Relaxed surfaces of InCu2S3 (Cc)

Miller indices refer to the conventional cell with roughly a = 6.7 Å, b = 11.5 Å, c = 6.6 Å, beta = 109.3°. A slab's termination, or an adsorbate's site, needn't be the most stable one. Unless it was free, the lattice is the bulk crystal's, which may come from another functional.

A (010) slab with H added as an adsorbate (8 Cu, 1 H, 4 In and 12 S atoms), relaxed in RPBE with the first 16 atoms held:
25
Lattice="6.7547 0 0 2.2675 6.4097 0 0 0 24.3888" pbc="T T F"
S 3.304 2.612 5.823
S 8.001 5.586 5.855
In 3.606 0.3 6.412
Cu 1.339 3.425 6.531
Cu 4.45 3.015 7.809
S 6.716 2.485 8.025
S 4.598 5.415 8.111
In 2.266 6.393 8.063
S 3.353 2.281 9.77
Cu 1.206 3.169 9.885
Cu 5.717 6.373 9.99
S 7.864 5.486 10.105
S 6.886 2.254 11.783
In 4.522 3.185 11.801
S 4.558 5.697 11.892
Cu 2.318 6.284 11.916
S 7.889 5.68 13.828
S 3.485 2.243 13.944
Cu 5.664 6.289 13.855
In 7.848 3.16 14.007
Cu 0.18 0.253 15.368
Cu 4.892 3.239 15.422
S 4.381 5.454 15.656
S 6.806 2.347 16.124
H 5.009 5.945 16.754

A (010) slab with H added as an adsorbate (8 Cu, 1 H, 4 In and 12 S atoms), relaxed in RPBE with the first 16 atoms held:
25
Lattice="6.7547 0 0 2.2675 6.4097 0 0 0 24.3888" pbc="T T F"
S 6.708 2.258 5.859
S 4.391 5.419 6.211
Cu 0.277 0.141 6.53
Cu 4.833 3.296 6.504
In 7.853 3.152 7.882
Cu 5.586 6.193 7.945
S 3.477 2.197 7.958
S 7.893 5.68 8.064
S 4.558 5.697 9.997
Cu 2.318 6.284 9.972
S 6.886 2.254 10.105
In 4.522 3.185 10.088
S 7.864 5.486 11.783
Cu 5.717 6.373 11.898
Cu 1.206 3.169 12.003
S 3.353 2.281 12.118
S 4.6 5.407 13.838
In 2.211 6.241 13.872
S 7.028 2.387 13.986
H 5.679 2.721 13.98
Cu 3.777 3.153 14.151
In 3.522 0.306 15.594
Cu 1.438 3.481 15.583
S 7.964 5.644 16.138
S 3.367 2.607 16.319

A (010) slab with OH added as an adsorbate (8 Cu, 1 H, 4 In, 1 O and 12 S atoms), relaxed in RPBE with the first 16 atoms held:
26
Lattice="6.7547 0 0 2.2675 6.4097 0 0 0 24.3888" pbc="T T F"
S 6.708 2.258 5.859
S 4.391 5.419 6.211
Cu 0.277 0.141 6.53
Cu 4.833 3.296 6.504
In 7.853 3.152 7.882
Cu 5.586 6.193 7.945
S 3.477 2.197 7.958
S 7.893 5.68 8.064
S 4.558 5.697 9.997
Cu 2.318 6.284 9.972
S 6.886 2.254 10.105
In 4.522 3.185 10.088
S 7.864 5.486 11.783
Cu 5.717 6.373 11.898
Cu 1.206 3.169 12.003
S 3.353 2.281 12.118
S 4.624 5.459 13.77
S 6.769 2.476 13.872
In 8.992 6.342 13.899
Cu 4.522 3.091 13.981
Cu 1.414 3.369 15.399
S 3.383 2.445 15.829
S 7.994 5.517 16.041
In 5.613 6.366 16.02
O 4.498 5.797 17.612
H 4.461 4.829 17.695

A (010) slab with OH added as an adsorbate (8 Cu, 1 H, 4 In, 1 O and 12 S atoms), relaxed in RPBE with the first 16 atoms held:
26
Lattice="6.7547 0 0 2.2675 6.4097 0 0 0 24.3888" pbc="T T F"
S 6.708 2.258 5.859
S 4.391 5.419 6.211
Cu 0.277 0.141 6.53
Cu 4.833 3.296 6.504
In 7.853 3.152 7.882
Cu 5.586 6.193 7.945
S 3.477 2.197 7.958
S 7.893 5.68 8.064
S 4.558 5.697 9.997
Cu 2.318 6.284 9.972
S 6.886 2.254 10.105
In 4.522 3.185 10.088
S 7.864 5.486 11.783
Cu 5.717 6.373 11.898
Cu 1.206 3.169 12.003
S 3.353 2.281 12.118
S 4.513 5.423 13.579
S 6.709 2.406 13.831
Cu 4.527 3.106 13.949
In 8.947 6.283 14.243
Cu 1.253 3.399 15.37
In 3.142 0.245 15.618
S 3.329 2.69 15.844
S 7.473 5.432 16.155
O 3.487 6.309 16.358
H 0.892 0.504 17.044

A (010) slab (8 Cu, 4 In and 12 S atoms), relaxed in RPBE with the first 16 atoms held:
24
Lattice="6.7547 0 0 2.2675 6.4097 0 0 0 24.3888" pbc="T T F"
S 6.708 2.258 5.859
S 4.391 5.419 6.211
Cu 0.277 0.141 6.53
Cu 4.833 3.296 6.504
In 7.853 3.152 7.882
Cu 5.586 6.193 7.945
S 3.477 2.197 7.958
S 7.893 5.68 8.064
S 4.558 5.697 9.997
Cu 2.318 6.284 9.972
S 6.886 2.254 10.105
In 4.522 3.185 10.088
S 7.864 5.486 11.783
Cu 5.717 6.373 11.898
Cu 1.206 3.169 12.003
S 3.353 2.281 12.118
S 4.603 5.411 13.779
In 2.272 6.395 13.823
S 6.715 2.486 13.863
Cu 4.446 3.023 14.079
Cu 1.341 3.428 15.353
In 3.602 0.309 15.472
S 7.994 5.59 16.026
S 3.302 2.618 16.071
